Relaxed surfaces of Sc2MgNa2Te5 (P3m1)

Miller indices refer to the conventional cell with roughly a = 4.3 Å, c = 18.6 Å. A slab's termination, or an adsorbate's site, needn't be the most stable one. Unless it was free, the lattice is the bulk crystal's, which may come from another functional.

A (01-13) slab (4 Mg, 8 Na, 8 Sc and 20 Te atoms), relaxed in r2SCAN+rVV10 with the first 20 atoms held:
40
Lattice="4.2691 0 0 -2.1346 21.6652 0 0 0 25.8452" pbc="T T F"
Mg 0 6.28 10.626
Te 2.135 7.946 11.067
Na 0 10.335 11.078
Te 2.135 12.72 11.092
Sc 0 14.749 11.317
Te 2.135 16.78 11.541
Na 0 19.154 11.561
Te 2.135 21.535 11.577
Sc 2.135 1.9 11.802
Te 0 3.901 12.043
Mg 2.135 8.172 13.802
Te 0 9.839 14.243
Na 2.135 12.228 14.254
Te 0 14.612 14.268
Sc 2.135 16.642 14.493
Te 0 18.673 14.717
Na 2.135 21.047 14.737
Te 2.135 1.763 14.753
Sc 0 3.793 14.977
Te 2.135 5.794 15.219
Te 0 6.024 7.763
Te 0 10.958 7.755
Na 2.135 8.683 7.965
Mg 2.135 4.432 8.082
Sc 2.135 12.826 8.325
Te 0 14.866 8.299
Te 0 19.649 8.256
Na 2.135 17.222 8.409
Te 2.135 1.83 8.738
Sc 2.135 21.45 8.801
Mg 0 10.157 17.13
Te 2.135 11.808 17.506
Na 0 14.007 17.549
Te 2.135 16.547 17.455
Sc 0 18.591 17.498
Te 0 3.658 17.917
Na 2.135 1.194 18.012
Sc 2.135 5.787 18.005
Te 2.135 20.471 18.009
Te 0 7.605 18.45

A (11-20) slab (5 Mg, 10 Na, 10 Sc and 25 Te atoms), relaxed in r2SCAN+rVV10 with the first 10 atoms held:
50
Lattice="7.3944 0 0 0 18.6107 0 0 0 23.4383" pbc="T T F"
Sc 0 0.008 11.719
Te 2.465 1.604 11.719
Mg 2.465 4.372 11.719
Te 4.93 5.578 11.719
Na 0 7.624 11.719
Te 2.465 9.666 11.719
Sc 4.93 11.294 11.719
Te 0 12.924 11.719
Na 2.465 14.953 11.719
Te 4.93 16.99 11.719
Te 5.025 5.507 7.105
Te 2.241 1.424 7.265
Te 2.648 9.838 7.336
Na 0.136 7.649 7.413
Te 7.221 12.801 7.36
Na 2.377 14.897 7.435
Te 5.048 17.095 7.386
Mg 2.872 4.037 7.758
Sc 7.266 0.054 7.93
Sc 4.942 11.3 7.928
Na 3.746 7.58 9.285
Mg 6.118 4.566 9.404
Sc 3.695 0.002 9.474
Te 1.301 5.536 9.467
Sc 1.239 11.289 9.478
Na 6.159 14.938 9.46
Te 1.267 16.934 9.641
Te 6.046 1.746 9.746
Te 6.233 9.568 9.672
Te 3.633 13.022 9.676
Te 6.046 1.746 13.692
Te 6.233 9.568 13.766
Te 3.633 13.022 13.762
Te 1.267 16.934 13.797
Sc 3.695 0.002 13.964
Mg 6.118 4.566 14.034
Te 1.301 5.536 13.971
Sc 1.239 11.289 13.96
Na 6.159 14.938 13.979
Na 3.746 7.58 14.154
Sc 7.266 0.054 15.508
Sc 4.942 11.3 15.51
Mg 2.872 4.037 15.68
Na 0.136 7.649 16.026
Na 2.377 14.897 16.003
Te 2.648 9.838 16.102
Te 7.221 12.801 16.079
Te 5.048 17.095 16.052
Te 2.241 1.424 16.173
Te 5.025 5.507 16.333

A (01-13) slab (8 Mg, 16 Na, 16 Sc and 40 Te atoms), relaxed in r2SCAN+rVV10 with the first 22 atoms held:
80
Lattice="8.5383 0 0 -2.1346 21.6652 0 0 0 27.6037" pbc="T T F"
Te 2.135 2.009 11.591
Te 6.404 2.009 11.591
Mg 0 6.28 13.349
Mg 4.269 6.28 13.349
Te 2.135 7.946 13.791
Te 6.404 7.946 13.791
Na 0 10.335 13.802
Na 4.269 10.335 13.802
Te 2.135 12.72 13.815
Te 6.404 12.72 13.815
Sc 0 14.749 14.041
Sc 4.269 14.749 14.041
Te 2.135 16.78 14.265
Te 6.404 16.78 14.265
Na 0 19.154 14.284
Na 4.269 19.154 14.284
Te 2.135 21.535 14.3
Te 6.404 21.535 14.3
Sc 2.135 1.9 14.525
Sc 6.404 1.9 14.525
Te 0 3.901 14.767
Te 4.269 3.901 14.767
Te 6.393 9.293 7.35
Na 0 7.227 7.351
Te 2.146 9.293 7.35
Te 2.134 17.939 7.831
Te 6.404 17.94 7.831
Na 0 15.602 7.904
Na 4.269 15.606 7.908
Sc 0 11.1 7.992
Sc 4.269 11.089 7.998
Te 2.142 13.157 7.958
Te 6.396 13.157 7.958
Te 0 0.154 8.448
Te 4.269 0.153 8.449
Sc 0 19.798 8.476
Sc 4.269 19.798 8.475
Te -0.001 6.051 10.39
Te 4.268 6.102 10.46
Na 2.168 8.605 10.453
Na 6.37 8.605 10.453
Mg 2.168 4.451 10.556
Mg 6.369 4.451 10.557
Te 0 10.928 10.799
Te 4.269 10.941 10.8
Sc 2.13 13.004 10.88
Sc 6.409 13.004 10.88
Na 2.135 17.327 10.944
Na 6.403 17.327 10.944
Te 0 15 11.122
Te 4.269 14.998 11.136
Sc 0 0.004 11.275
Sc 4.269 0.003 11.276
Te 0 19.648 11.296
Te 4.27 19.649 11.296
Mg 2.128 8.007 16.649
Mg 6.412 8.006 16.647
Te 4.271 9.725 17.023
Te 0 9.758 17.018
Te 0.002 14.67 17.034
Sc 2.099 16.737 17.028
Sc 6.44 16.734 17.03
Te 4.266 14.686 17.064
Na 2.146 12.271 17.186
Na 6.393 12.282 17.167
Te 2.134 1.791 17.513
Te 6.405 1.794 17.515
Na 2.153 20.974 17.468
Na 6.385 20.974 17.469
Sc 0.002 3.854 17.553
Sc 4.267 3.854 17.55
Te -0.001 18.614 17.58
Te 4.27 18.557 17.623
Te 2.134 5.68 18.161
Te 6.405 5.678 18.159
Mg 4.284 10.58 19.629
Mg -0.007 10.789 19.554
Na 4.228 14.066 20.145
Te 2.165 11.915 20.518
Te 6.378 11.989 20.469

A (01-14) slab (4 Mg, 8 Na, 8 Sc and 20 Te atoms), relaxed in r2SCAN+rVV10 with the first 20 atoms held:
40
Lattice="4.2691 0 0 0 23.7711 0 0 0 24.9708" pbc="T T F"
Te 0 4.323 10.345
Te 0 0.265 10.421
Sc 2.135 2.307 10.372
Na 2.135 21.674 10.723
Te 0 19.319 11.021
Te 0 15.235 11.118
Sc 2.135 17.276 11.07
Na 2.135 12.87 11.423
Mg 2.135 8.79 11.517
Te 0 10.501 11.732
Te 2.135 6.623 13.239
Te 2.135 2.565 13.315
Sc 0 4.607 13.267
Na 0 0.203 13.618
Te 2.135 21.619 13.915
Te 2.135 17.535 14.013
Sc 0 19.576 13.965
Na 0 15.17 14.318
Mg 0 11.09 14.411
Te 2.135 12.801 14.626
Te 2.135 21.908 7.377
Te 2.135 2.11 7.499
Sc 0 0.096 7.647
Na 0 19.62 7.763
Te 2.135 13.102 8.056
Te 2.135 17.061 8.105
Sc 0 15.035 8.349
Na 0 10.852 8.493
Te 2.135 8.242 8.698
Mg 0 6.621 8.983
Sc 2.135 7.042 15.981
Te 0 4.989 16.249
Te 0 8.961 16.232
Na 2.135 2.499 16.533
Sc 2.135 21.984 16.666
Te 0 0.131 16.934
Te 0 19.952 16.937
Mg 2.135 13.996 17.071
Na 2.135 17.64 17.263
Te 0 15.36 17.857

A (0001) slab (2 Mg, 4 Na, 4 Sc and 10 Te atoms), relaxed in r2SCAN+rVV10 with the first 10 atoms held:
20
Lattice="4.2691 0 0 0 7.3944 0 0 0 33.5107" pbc="T T F"
Te 0 2.465 12.711
Te 2.135 6.162 12.711
Mg 0 2.465 15.48
Mg 2.135 6.162 15.48
Te 2.135 1.232 16.685
Te 0 4.93 16.685
Na 0 0 18.732
Na 2.135 3.697 18.732
Te 0 2.465 20.773
Te 2.135 6.162 20.773
Na 2.135 6.19 7.937
Te 2.135 1.286 9.484
Te 0 4.878 9.483
Sc 0 0.019 11.093
Sc 2.135 3.68 11.143
Sc 2.135 1.212 22.427
Sc 0 4.947 22.374
Te 2.135 3.749 24.033
Te 0 7.34 24.034
Na 0 2.437 25.581

A (01-12) slab (3 Mg, 6 Na, 6 Sc and 15 Te atoms), relaxed in r2SCAN+rVV10 with the first 10 atoms held:
30
Lattice="4.2691 0 0 0 20.0259 0 0 0 24.8162" pbc="T T F"
Te 0 10.803 10.886
Sc 2.135 12.771 11.43
Te 0 14.741 11.973
Na 2.135 17.082 12.37
Mg 0 5.884 12.84
Te 0 19.43 12.763
Sc 2.135 1.373 13.307
Te 2.135 7.459 13.541
Te 0 3.311 13.863
Na 0 9.816 13.93
Te 2.135 9.837 7.219
Sc 0 11.429 8.123
Te 2.135 13.511 8.629
Na 0 15.757 8.881
Te 2.135 18.125 9.196
Mg 2.135 4.466 9.926
Te 0 6.056 9.977
Sc 0 19.813 10.012
Na 2.135 8.547 10.058
Te 2.135 1.809 10.301
Te 2.135 12.255 14.453
Sc 0 14.303 14.696
Te 2.135 16.035 15.564
Na 0 18.371 15.858
Te 2.135 0.752 16.178
Mg 2.135 7.182 16.381
Sc 0 2.823 16.608
Na 2.135 10.719 17.142
Te 0 8.7 17.199
Te 2.135 4.521 17.395
